Relaxed crystal structures

Cu2FeInSe4 (I-42m), relaxed in r2SCAN+rVV10:
{"group": "I-42m", "cell": {"a": 5.663, "c": 11.245}, "sites": [["Cu", "4d", 0, 0.5, 0.25], ["Fe", "2a", 0, 0, 0], ["In", "2b", 0, 0, 0.5], ["Se", "8i", 0.2342, 0.2342, 0.1334]]}

CuTaSe2 (P63mc), relaxed in r2SCAN+rVV10:
{"group": "P6_3mc", "cell": {"a": 3.51, "c": 13.817}, "sites": [["Ta", "2b", "1/3", "2/3", 0.25], ["Cu", "2b", "1/3", "2/3", 0.466], ["Se", "2b", "1/3", "2/3", 0.6328], ["Se", "2b", "1/3", "2/3", 0.8716]]}

CuNbMo2Se6 (Cmc21), relaxed in r2SCAN+rVV10:
{"group": "Cmc2_1", "cell": {"a": 10.173, "b": 5.857, "c": 13.447}, "sites": [["Nb", "4a", 0, 0.3224, 0.25], ["Mo", "8b", 0.3302, 0.3325, 0.2463], ["Cu", "4a", 0, 0.3302, 0.458], ["Se", "4a", 0, 0.6835, 0.3694], ["Se", "8b", 0.1776, 0.1521, 0.3725], ["Se", "4a", 0, 0.6653, 0.1286], ["Se", "8b", 0.1679, 0.1618, 0.1239]]}

CuNbMo2Se6 (P63/mcm), relaxed in r2SCAN+rVV10:
{"group": "P6_3/mcm", "cell": {"a": 5.882, "c": 12.86}, "sites": [["Nb", "2a", 0, 0, 0.25], ["Mo", "4c", "1/3", "2/3", 0.25], ["Cu", "2b", 0, 0, 0], ["Se", "12k", 0.3444, 0, 0.1217]]}

CuNbW2Se6 (P63/mcm), relaxed in r2SCAN+rVV10:
{"group": "P6_3/mcm", "cell": {"a": 5.869, "c": 12.918}, "sites": [["Nb", "2a", 0, 0, 0.25], ["W", "4c", "1/3", "2/3", 0.25], ["Cu", "2b", 0, 0, 0], ["Se", "12k", 0.3454, 0, 0.1219]]}

Cu2TiMo3Se8 (R-3m), relaxed in r2SCAN+rVV10:
{"group": "R-3m", "cell": {"a": 6.788, "c": 39.655}, "sites": [["Cu", "3a", 0, 0, 0], ["Cu", "3b", 0, 0, 0.5], ["Cu", "6c", 0, 0, 0.3465], ["Ti", "6c", 0, 0, 0.4194], ["Mo", "18h", 0.8306, 0.1694, 0.0858], ["Se", "6c", 0, 0, 0.7114], ["Se", "6c", 0, 0, 0.7935], ["Se", "18h", 0.1603, 0.8397, 0.0441], ["Se", "18h", 0.1642, 0.8358, 0.1269]]}

Cu4Nb4Mo3Se14 (R-3), relaxed in r2SCAN+rVV10:
{"group": "R-3", "cell": {"a": 9.114, "c": 39.878}, "sites": [["Cu", "3a", 0, 0, 0], ["Cu", "3b", 0, 0, 0.5], ["Cu", "18f", 0.6356, 0.5395, 0.0132], ["Nb", "6c", 0, 0, 0.421], ["Nb", "18f", 0.6228, 0.5302, 0.0862], ["Mo", "18f", 0.1886, 0.2339, 0.0868], ["Se", "6c", 0, 0, 0.7107], ["Se", "18f", 0.8219, 0.7786, 0.0448], ["Se", "18f", 0.3698, 0.4714, 0.0455], ["Se", "6c", 0, 0, 0.7939], ["Se", "18f", 0.8114, 0.7657, 0.1278], ["Se", "18f", 0.3812, 0.4681, 0.1281]]}

CuNbMo2Se6 (P2/m), relaxed in r2SCAN+rVV10:
{"group": "P2/m", "cell": {"a": 5.852, "b": 10.167, "c": 13.429, "beta": 98.72}, "sites": [["Cu", "1a", 0, 0, 0], ["Cu", "1g", 0.5, 0, 0.5], ["Cu", "2n", 0.8197, 0.5, 0.0412], ["Nb", "2m", 0.4145, 0, 0.2597], ["Nb", "2n", 0.9064, 0.5, 0.2523], ["Mo", "4o", 0.4155, 0.3306, 0.2553], ["Mo", "4o", 0.9154, 0.1671, 0.2576], ["Se", "2m", 0.713, 0, 0.133], ["Se", "4o", 0.1987, 0.1652, 0.1322], ["Se", "2n", 0.2222, 0.5, 0.1327], ["Se", "4o", 0.6933, 0.3192, 0.1287], ["Se", "2m", 0.8046, 0, 0.3828], ["Se", "4o", 0.2862, 0.1744, 0.3828], ["Se", "2n", 0.2918, 0.5, 0.3763], ["Se", "4o", 0.7872, 0.3337, 0.3794]]}

CuNbMo2Se6 (Pm), relaxed in r2SCAN+rVV10:
{"group": "Pm", "cell": {"a": 5.865, "b": 10.181, "c": 13.425, "beta": 99}, "sites": [["Cu", "1a", 0, 0, 0], ["Cu", "1a", 0.1641, 0, 0.4684], ["Cu", "1b", 0.318, 0.5, 0.5473], ["Cu", "1b", 0.6796, 0.5, 0.4658], ["Nb", "1a", 0.0894, 0, 0.2532], ["Nb", "1a", 0.9076, 0, 0.7668], ["Nb", "1b", 0.4034, 0.5, 0.7593], ["Nb", "1b", 0.5935, 0.5, 0.2536], ["Mo", "2c", 0.0838, 0.3314, 0.2501], ["Mo", "2c", 0.4169, 0.1692, 0.7637], ["Mo", "2c", 0.5875, 0.1674, 0.2501], ["Mo", "2c", 0.9137, 0.3301, 0.7624], ["Se", "1a", 0.2076, 0, 0.6434], ["Se", "1a", 0.3056, 0, 0.8877], ["Se", "1a", 0.7035, 0, 0.1268], ["Se", "1a", 0.7794, 0, 0.3766], ["Se", "1b", 0.2073, 0.5, 0.1287], ["Se", "1b", 0.2787, 0.5, 0.3729], ["Se", "1b", 0.7193, 0.5, 0.6398], ["Se", "1b", 0.7902, 0.5, 0.8829], ["Se", "2c", 0.1902, 0.3201, 0.6354], ["Se", "2c", 0.213, 0.1704, 0.1261], ["Se", "2c", 0.2869, 0.3335, 0.8864], ["Se", "2c", 0.3087, 0.1756, 0.3768], ["Se", "2c", 0.6988, 0.1665, 0.6391], ["Se", "2c", 0.7106, 0.3327, 0.1266], ["Se", "2c", 0.7849, 0.1757, 0.8906], ["Se", "2c", 0.8103, 0.3211, 0.3777]]}
